Relaxed structures from a DFT study of randomly placed Si vacancies in HfSi2 (Cmcm); 5.9 per 100 lattice sites, or 9% of the Si sites

They can include metastable forms, forms that only their symmetry keeps from distorting, and reference structures, such as a clean host or a free molecule. Many lattices were held, and may come from another functional. Learned potentials proposed many of the starting structures, and made any amorphous part.

A periodic cell (68 Hf and 124 Si atoms), relaxed in PBEsol with the lattice free:
192
Lattice="-0.0056 -14.2598 -0.0059 3.6528 -0.0044 -14.4761 14.6072 0.0072 3.6179" pbc="T T T"
Si 3.671 -6.586 -13.732
Si 5.485 -13.433 -13.591
Si 7.266 -10.689 -13.551
Hf 5.483 -8.609 -13.573
Si 7.307 -6.331 -13.566
Si 5.439 -3.554 -13.604
Hf 3.659 -1.446 -13.558
Si 3.612 -10.675 -13.541
Hf 3.644 -12.772 -11.799
Hf 7.325 -12.776 -11.774
Hf 10.962 -12.767 -11.802
Si 9.154 -10.697 -11.764
Si 12.792 -10.686 -11.768
Si 3.639 -7.928 -11.772
Si 7.305 -7.936 -11.77
Si 10.961 -7.942 -11.759
Hf 5.446 -5.657 -11.787
Hf 9.119 -5.646 -11.761
Si 7.305 -3.56 -11.776
Si 3.654 -3.545 -11.76
Si 11.02 -3.536 -11.761
Si 14.582 -3.548 -11.755
Si 9.181 -0.769 -11.764
Si 5.492 -0.732 -11.762
Si 5.444 -10.695 -11.739
Hf 12.789 -5.67 -11.742
Si 12.782 -13.722 -10.102
Si 9.137 -13.467 -9.95
Si 16.409 -13.485 -9.97
Si 5.45 -13.384 -9.961
Hf 5.511 -8.615 -9.962
Hf 12.8 -8.586 -9.968
Hf 16.416 -8.6 -9.962
Si 7.286 -6.359 -9.966
Si 10.947 -6.325 -9.969
Si 5.477 -3.566 -9.957
Si 9.138 -3.553 -9.971
Si 12.821 -3.559 -9.975
Si 16.443 -3.548 -9.955
Hf 7.306 -1.473 -9.954
Hf 14.618 -1.482 -9.952
Si 7.291 -10.701 -9.943
Si 11.015 -10.699 -9.928
Si 14.618 -10.688 -9.924
Hf 9.134 -8.621 -9.945
Si 3.668 -6.4 -9.937
Hf 3.682 -1.466 -9.943
Hf 10.939 -1.48 -9.939
Si 14.609 -6.521 -9.76
Hf 10.994 -12.797 -8.168
Hf 14.541 -12.809 -8.216
Si 5.454 -10.698 -8.157
Hf 9.121 -5.649 -8.162
Hf 16.563 -5.649 -8.189
Si 3.607 -3.566 -8.179
Hf 3.679 -12.785 -8.074
Hf 7.291 -12.791 -8.116
Si 9.144 -10.711 -8.139
Si 12.847 -10.658 -8.116
Si 16.369 -10.674 -8.132
Si 3.647 -8.038 -8.149
Si 7.305 -7.923 -8.139
Si 10.986 -7.874 -8.146
Hf 5.469 -5.66 -8.143
Hf 12.719 -5.632 -8.147
Si 7.321 -3.558 -8.117
Si 10.972 -3.555 -8.116
Si 9.125 -0.807 -8.144
Si 12.796 -0.818 -8.143
Si 16.419 -0.774 -8.115
Si 5.478 -0.73 -8.136
Si 14.629 -6.641 -6.599
Si 9.148 -13.488 -6.351
Si 3.611 -10.693 -6.367
Hf 16.455 -8.638 -6.358
Si 3.629 -6.367 -6.35
Si 16.38 -3.583 -6.359
Si 12.778 -13.514 -6.297
Si 1.819 -13.445 -6.332
Si 16.41 -13.271 -6.345
Si 7.278 -10.708 -6.34
Si 10.977 -10.712 -6.332
Hf 1.799 -8.599 -6.306
Hf 5.485 -8.604 -6.314
Hf 9.157 -8.605 -6.333
Hf 12.722 -8.596 -6.317
Si 7.301 -6.33 -6.342
Si 10.938 -6.266 -6.316
Si 1.781 -3.584 -6.322
Si 5.456 -3.553 -6.331
Si 9.128 -3.558 -6.313
Si 12.785 -3.556 -6.313
Hf 3.642 -1.493 -6.345
Hf 7.295 -1.479 -6.332
Hf 10.927 -1.49 -6.342
Hf 14.625 -1.461 -6.337
Si 5.489 -13.676 -6.168
Si 16.426 -10.686 -4.586
Si 14.612 -7.896 -4.568
Hf 12.869 -5.684 -4.613
Hf 16.423 -5.691 -4.57
Si 16.437 -0.717 -4.556
Hf 7.364 -12.769 -4.507
Hf 10.906 -12.802 -4.489
Hf 14.57 -12.792 -4.482
Hf 3.631 -12.749 -4.539
Si 1.821 -10.689 -4.51
Si 5.483 -10.724 -4.5
Si 9.128 -10.686 -4.511
Si 12.79 -10.686 -4.538
Si 3.643 -7.929 -4.515
Si 7.309 -7.91 -4.523
Si 10.957 -7.844 -4.497
Hf 1.816 -5.662 -4.504
Hf 5.468 -5.66 -4.537
Hf 9.081 -5.636 -4.518
Si 7.284 -3.55 -4.528
Si 14.581 -3.565 -4.549
Si 3.661 -3.54 -4.524
Si 12.745 -0.946 -4.502
Si 1.863 -0.78 -4.528
Si 9.11 -0.789 -4.523
Si 14.624 -10.69 -2.769
Si 1.848 -13.483 -2.714
Si 12.75 -13.543 -2.703
Si 3.657 -10.692 -2.714
Si 7.291 -10.704 -2.712
Si 10.973 -10.694 -2.729
Hf 1.811 -8.592 -2.724
Hf 5.472 -8.59 -2.711
Hf 9.131 -8.576 -2.71
Hf 12.784 -8.587 -2.714
Si 3.655 -6.319 -2.722
Si 7.29 -6.324 -2.717
Si 14.586 -6.256 -2.732
Si 11.006 -6.09 -2.742
Si 1.776 -3.56 -2.74
Si 9.161 -3.562 -2.683
Si 5.471 -3.537 -2.734
Hf 3.65 -1.485 -2.697
Hf 7.29 -1.507 -2.715
Hf 10.885 -1.478 -2.694
Hf 14.655 -1.468 -2.722
Si 9.096 -13.723 -2.584
Si 5.51 -0.575 -1.035
Hf 3.645 -12.759 -0.922
Hf 10.931 -12.778 -0.884
Hf 14.598 -12.784 -0.911
Hf 7.322 -12.744 -0.896
Si 1.793 -10.664 -0.913
Si 5.481 -10.702 -0.914
Si 9.137 -10.676 -0.911
Si 12.768 -10.686 -0.904
Si 3.613 -7.899 -0.908
Si 7.297 -7.913 -0.901
Si 10.979 -7.779 -0.93
Si 14.581 -7.817 -0.897
Hf 9.086 -5.676 -0.897
Hf 1.863 -5.628 -0.909
Hf 5.469 -5.647 -0.905
Hf 12.813 -5.575 -0.894
Si 10.961 -3.555 -0.892
Si 3.655 -3.547 -0.914
Si 7.347 -3.537 -0.933
Si 14.596 -3.548 -0.902
Si 12.732 -0.902 -0.894
Si 1.833 -0.797 -0.895
Si 9.1 -13.759 0.899
Si 5.48 -13.467 0.873
Si 12.772 -13.507 0.888
Si 7.333 -10.682 0.901
Si 10.954 -10.685 0.888
Si 14.587 -10.656 0.906
Hf 5.472 -8.602 0.897
Hf 9.152 -8.573 0.904
Hf 12.753 -8.587 0.886
Si 7.301 -6.328 0.919
Si 10.976 -6.191 0.891
Si 5.491 -3.546 0.889
Si 9.154 -3.541 0.872
Hf 3.7 -1.46 0.888
Hf 7.309 -1.47 0.862
Hf 14.647 -1.456 0.904
Hf 10.84 -1.449 0.926
Si 14.569 -6.487 1.049
Hf 10.945 -12.766 2.675
Hf 14.6 -12.775 2.698
Si 12.789 -10.655 2.699
Si 10.986 -7.8 2.704
Si 14.552 -3.548 2.711
Si 12.744 -0.846 2.693
Hf 12.735 -5.63 2.781

A periodic cell (68 Hf and 124 Si atoms), relaxed in PBEsol with the lattice free:
192
Lattice="-3.6448 0.0003 14.4738 -0.0053 14.2455 -3.6194 -14.6125 0.0034 -3.6267" pbc="T T T"
Hf -14.635 12.759 -6.369
Si -9.145 13.671 -4.61
Si -14.618 6.308 -4.516
Hf -12.802 8.586 -4.536
Si -14.622 10.678 -4.534
Si -10.931 10.686 -4.548
Si -7.298 10.683 -4.492
Si -12.81 13.443 -4.528
Si -5.481 13.667 -4.326
Si -10.889 3.529 -2.75
Si -12.759 10.68 -2.756
Si -12.769 0.772 -2.711
Si -7.345 3.517 -2.706
Si -14.624 3.552 -2.724
Hf -12.791 5.621 -2.725
Hf -9.08 5.643 -2.651
Hf -5.539 5.643 -2.68
Si -14.617 7.907 -2.716
Si -10.966 7.868 -2.729
Si -7.264 7.93 -2.717
Si -1.865 10.637 -2.723
Si -9.127 10.694 -2.748
Hf -14.618 12.777 -2.705
Hf -10.956 12.776 -2.745
Hf -7.366 12.797 -2.735
Hf -3.591 12.752 -2.735
Si -3.661 6.561 -1.056
Si -1.819 3.538 -0.953
Si -9.133 13.681 -1.043
Si -5.473 13.675 -0.988
Hf -10.903 1.44 -0.949
Hf -7.344 1.421 -0.909
Hf -14.624 1.456 -0.922
Hf -3.661 1.464 -0.901
Si -12.733 3.516 -0.932
Si -9.141 3.517 -0.884
Si -5.53 3.534 -0.931
Si -14.633 6.291 -0.928
Si -10.959 6.285 -0.919
Hf -12.782 8.597 -0.901
Hf -9.15 8.596 -0.935
Hf -5.479 8.612 -0.88
Hf -1.823 8.589 -0.884
Si -14.615 10.689 -0.911
Si -10.943 10.695 -0.921
Si -7.305 10.685 -0.937
Si -3.683 10.67 -0.941
Si -1.827 13.412 -0.898
Si -12.773 13.494 -0.913
Si -7.303 6.587 -0.757
Si -1.852 0.724 0.905
Si -12.731 0.835 0.894
Si -10.941 3.517 0.901
Si -7.291 3.505 0.891
Si -3.683 3.522 0.892
Si -14.594 3.554 0.902
Hf -12.779 5.61 0.859
Hf -9.133 5.632 0.894
Hf -5.434 5.633 0.867
Hf -1.868 5.633 0.877
Si -14.608 7.847 0.911
Si -10.931 7.848 0.908
Si -3.682 7.866 0.901
Si -12.775 10.699 0.887
Si -9.078 10.66 0.862
Si -5.524 10.684 0.877
Si -1.867 10.688 0.872
Hf -14.607 12.801 0.892
Hf -10.933 12.794 0.881
Hf -7.32 12.786 0.852
Hf -3.676 12.768 0.882
Si -7.289 6.561 2.546
Si -5.498 13.683 2.552
Hf -7.248 1.436 2.678
Hf -3.69 1.443 2.682
Hf -14.642 1.462 2.668
Hf -10.893 1.46 2.711
Si -16.418 3.54 2.723
Si -9.103 3.533 2.704
Si -5.486 3.524 2.693
Si -1.821 3.533 2.724
Si -14.57 6.199 2.704
Si -10.983 6.215 2.709
Si -3.655 6.31 2.724
Hf -16.434 8.607 2.7
Hf -12.778 8.602 2.701
Hf -9.136 8.611 2.705
Hf -5.459 8.605 2.71
Hf -1.832 8.603 2.712
Si -14.603 10.703 2.708
Si -10.952 10.698 2.703
Si -7.298 10.691 2.69
Si -3.672 10.708 2.713
Si -9.114 13.417 2.733
Si -16.437 13.484 2.695
Si -12.775 13.542 2.68
Si -1.855 13.493 2.736
Si -9.079 0.741 4.519
Si -1.877 0.767 4.506
Si -16.44 0.907 4.54
Si -12.775 0.927 4.477
Si -14.609 3.541 4.521
Si -10.957 3.547 4.481
Si -7.273 3.524 4.493
Si -3.696 3.521 4.501
Hf -16.45 5.624 4.481
Hf -9.079 5.649 4.485
Hf -1.844 5.624 4.53
Hf -5.509 5.652 4.487
Si -14.611 7.829 4.507
Si -10.95 7.881 4.492
Si -7.299 7.885 4.499
Si -3.658 7.906 4.522
Si -12.776 10.698 4.54
Si -9.152 10.692 4.545
Si -5.486 10.686 4.526
Si -1.844 10.696 4.526
Hf -14.58 12.805 4.526
Hf -10.997 12.797 4.532
Hf -7.248 12.783 4.527
Hf -3.712 12.798 4.533
Hf -12.762 5.614 4.558
Si -16.401 10.685 4.551
Hf -10.937 1.46 6.329
Hf -7.305 1.481 6.338
Hf -3.662 1.473 6.338
Si -12.799 3.536 6.333
Si -9.17 3.573 6.331
Si -5.467 3.554 6.348
Si -14.638 6.23 6.333
Si -10.923 6.341 6.335
Si -7.304 6.324 6.326
Si -3.684 6.298 6.329
Hf -16.441 8.584 6.326
Hf -12.788 8.599 6.287
Hf -9.109 8.603 6.324
Hf -5.483 8.594 6.332
Si -14.585 10.692 6.342
Si -7.296 10.697 6.338
Si -3.667 10.693 6.339
Si -9.124 13.438 6.307
Si -16.431 13.472 6.317
Hf -14.58 1.465 6.352
Si -10.984 10.699 6.373
Si -12.773 13.719 6.549
Si -5.503 13.702 6.522
Si -5.494 0.727 8.14
Si -16.485 0.843 8.12
Si -9.117 0.8 8.134
Hf -12.756 5.623 8.1
Si -14.582 7.88 8.136
Si -10.985 7.986 8.139
Si -16.418 10.673 8.129
Hf -14.65 12.762 8.145
Hf -3.619 12.759 8.138
Si -12.768 0.816 8.195
Si -10.958 3.538 8.18
Si -14.586 3.554 8.157
Si -7.316 3.557 8.151
Si -3.653 3.553 8.171
Hf -16.447 5.623 8.167
Hf -9.096 5.656 8.173
Hf -5.527 5.656 8.168
Si -7.305 7.879 8.153
Si -3.644 7.862 8.155
Si -9.158 10.676 8.177
Si -5.51 10.685 8.186
Hf -10.894 12.777 8.183
Hf -7.363 12.755 8.18
Si -5.473 13.664 9.806
Hf -14.659 1.461 9.946
Hf -7.325 1.473 9.948
Hf -3.711 1.462 9.936
Si -16.415 3.539 9.917
Si -14.552 6.236 9.949
Si -3.624 6.216 9.944
Si -10.983 6.333 9.931
Hf -9.133 8.591 9.917
Hf -5.463 8.574 9.94
Si -3.654 10.671 9.942
Hf -10.883 1.45 9.977
Si -5.486 3.546 9.965
Si -9.144 3.572 9.976
Hf -12.79 8.59 9.989
Si -7.321 10.649 9.983
Si -7.321 6.567 10.115
Si -3.655 3.528 11.741
Si -3.671 7.848 11.748
Si -9.118 0.7 11.783
Si -7.292 3.544 11.773
Hf -5.467 5.64 11.762
Hf -3.643 1.461 13.606

A periodic cell (68 Hf and 124 Si atoms), relaxed in PBEsol with the lattice free:
192
Lattice="-3.6436 0.0027 14.4811 3.6488 -14.2485 -0.0014 14.5991 0.0013 3.6265" pbc="T T T"
Si 5.509 -13.312 0.935
Si 3.594 -10.698 0.867
Hf 5.456 -8.636 0.901
Si 3.66 -6.412 0.932
Si 1.817 -3.555 0.902
Hf 3.63 -1.472 0.906
Hf 3.6 -12.773 2.7
Hf 7.377 -12.764 2.735
Hf 10.894 -12.795 2.667
Si 9.127 -10.656 2.731
Si 12.739 -10.676 2.717
Si 3.665 -8.042 2.736
Si 7.339 -8.041 2.724
Hf 1.814 -5.652 2.718
Hf 5.481 -5.65 2.706
Hf 9.101 -5.645 2.728
Si 3.652 -3.554 2.711
Si 7.31 -3.552 2.708
Si 10.955 -3.537 2.72
Si 1.83 -0.749 2.685
Si 5.45 -0.735 2.709
Si 9.17 -0.523 2.808
Si 16.369 -13.569 4.444
Si 10.965 -6.603 4.377
Si 5.483 -13.422 4.5
Si 9.165 -13.434 4.547
Si 3.628 -10.687 4.483
Si 7.311 -10.68 4.499
Si 10.986 -10.722 4.474
Hf 5.499 -8.619 4.549
Hf 16.438 -8.594 4.526
Si 3.66 -6.372 4.505
Si 7.289 -6.372 4.513
Si 14.594 -6.389 4.529
Si 1.825 -3.56 4.524
Si 5.511 -3.553 4.548
Si 9.144 -3.539 4.523
Si 12.738 -3.546 4.54
Hf 0.03 -1.455 4.535
Hf 3.623 -1.461 4.534
Hf 7.301 -1.46 4.489
Hf 10.974 -1.455 4.52
Hf 14.604 -1.448 4.53
Hf 1.784 -8.585 4.563
Hf 9.187 -8.6 4.594
Hf 12.714 -8.609 4.571
Hf 9.166 -5.652 6.233
Si 9.132 -0.629 6.24
Hf 3.646 -12.776 6.337
Hf 7.316 -12.777 6.338
Si 1.842 -10.689 6.318
Si 5.483 -10.71 6.321
Si 9.116 -10.694 6.323
Si 12.781 -10.719 6.308
Si 16.415 -10.684 6.328
Si 14.59 -8.003 6.312
Si 3.66 -7.929 6.325
Si 7.314 -7.898 6.341
Hf 1.826 -5.656 6.297
Hf 5.474 -5.641 6.34
Hf 12.77 -5.65 6.305
Si 0.005 -3.571 6.336
Si 3.635 -3.561 6.326
Si 7.352 -3.553 6.343
Si 10.921 -3.562 6.336
Si 14.595 -3.543 6.329
Si 5.475 -0.796 6.329
Si 12.786 -0.745 6.336
Hf 10.946 -12.796 6.366
Hf 14.623 -12.783 6.378
Si 10.974 -7.64 6.496
Si 1.832 -0.554 6.454
Si 12.784 -13.489 8.148
Si 10.977 -10.683 8.112
Si 14.59 -10.693 8.135
Hf 1.85 -8.61 8.141
Hf 5.483 -8.59 8.14
Hf 9.116 -8.6 8.142
Si 14.56 -6.404 8.13
Si 3.62 -6.346 8.134
Si 7.39 -6.242 8.127
Si 1.794 -3.59 8.137
Si 5.5 -3.554 8.137
Si 12.733 -3.582 8.136
Hf -0.013 -1.481 8.145
Hf 7.286 -1.468 8.125
Hf 10.967 -1.466 8.116
Si 1.865 -13.473 8.166
Si 9.084 -13.481 8.16
Si 16.43 -13.426 8.165
Si 3.679 -10.71 8.156
Si 7.284 -10.715 8.154
Hf 12.816 -8.603 8.182
Hf 3.667 -1.496 8.151
Si -0.013 -7.681 9.796
Si 10.945 -7.678 9.819
Si 1.826 -0.533 9.814
Si 1.825 -10.695 9.941
Si 5.49 -10.701 9.947
Si 9.132 -10.686 9.941
Si 7.307 -7.855 9.939
Hf 5.468 -5.647 9.943
Si 0.011 -3.576 9.944
Si 7.337 -3.558 9.93
Si 10.93 -3.571 9.917
Hf 3.684 -12.766 9.989
Hf 7.283 -12.771 9.998
Hf 10.954 -12.784 9.953
Hf 14.602 -12.778 9.964
Si 12.774 -10.68 9.953
Si 3.661 -7.915 9.956
Hf 1.839 -5.665 9.967
Hf 9.14 -5.637 10.023
Hf 12.766 -5.638 9.952
Si 3.635 -3.563 9.955
Si 9.126 -0.864 9.953
Si -1.822 -0.812 9.973
Si 5.485 -0.806 9.969
Si 12.763 -0.797 9.955
Si 14.596 -7.673 10.113
Si 1.84 -13.424 11.745
Hf 1.8 -8.594 11.725
Hf 9.145 -8.587 11.732
Hf 12.724 -8.598 11.735
Si 5.496 -3.566 11.746
Si 12.769 -3.59 11.747
Hf 0.014 -1.48 11.745
Hf 3.632 -1.478 11.736
Si 12.775 -13.495 11.759
Si 9.133 -13.434 11.763
Si -0.019 -10.701 11.816
Si 3.673 -10.672 11.789
Si 7.305 -10.683 11.822
Si 10.953 -10.688 11.79
Si 14.566 -10.675 11.808
Hf 5.494 -8.573 11.752
Si 0.005 -6.365 11.758
Si 10.975 -6.402 11.796
Si 3.659 -6.343 11.784
Si 7.302 -6.294 11.765
Si -1.823 -3.556 11.781
Si 1.829 -3.554 11.771
Si 9.127 -3.56 11.778
Hf 7.293 -1.477 11.8
Hf 10.948 -1.475 11.79
Si 5.472 -13.736 11.922
Hf 3.645 -12.741 13.547
Hf 0.016 -12.789 13.565
Hf 7.311 -12.763 13.577
Hf 10.975 -12.772 13.576
Hf 14.588 -12.789 13.59
Si 1.848 -10.686 13.589
Si 5.475 -10.666 13.587
Si 9.145 -10.672 13.598
Si 12.776 -10.682 13.602
Si 0.013 -7.952 13.583
Si 3.649 -8.025 13.58
Si 10.938 -8.019 13.619
Si 7.313 -7.888 13.566
Hf -1.817 -5.663 13.582
Hf 1.828 -5.659 13.577
Hf 5.489 -5.666 13.613
Hf 9.118 -5.654 13.606
Hf 12.76 -5.647 13.594
Si 7.299 -3.56 13.618
Si 10.955 -3.56 13.611
Si 0.03 -3.536 13.576
Si 3.639 -3.535 13.58
Si 9.114 -0.758 13.62
Si -1.799 -0.7 13.586
Si 5.435 -0.737 13.578
Si 5.456 -13.635 15.267
Si 9.148 -13.375 15.392
Si 7.312 -10.679 15.425
Hf 5.519 -8.604 15.378
Hf 9.078 -8.601 15.385
Hf 12.833 -8.585 15.364
Si 3.648 -6.41 15.391
Si 10.959 -6.38 15.399
Si 5.481 -3.561 15.395
Si 1.836 -3.541 15.379
Si 9.109 -3.538 15.424
Hf 3.681 -1.463 15.422
Hf 7.25 -1.459 15.396
Hf 10.96 -1.459 15.411
Si 12.738 -13.61 15.518
Si 7.301 -6.584 15.548
Hf 10.925 -12.654 17.193
Si 12.794 -10.679 17.213
Si 10.912 -8.027 17.2
Hf 9.158 -5.643 17.204
Si 10.933 -3.534 17.214
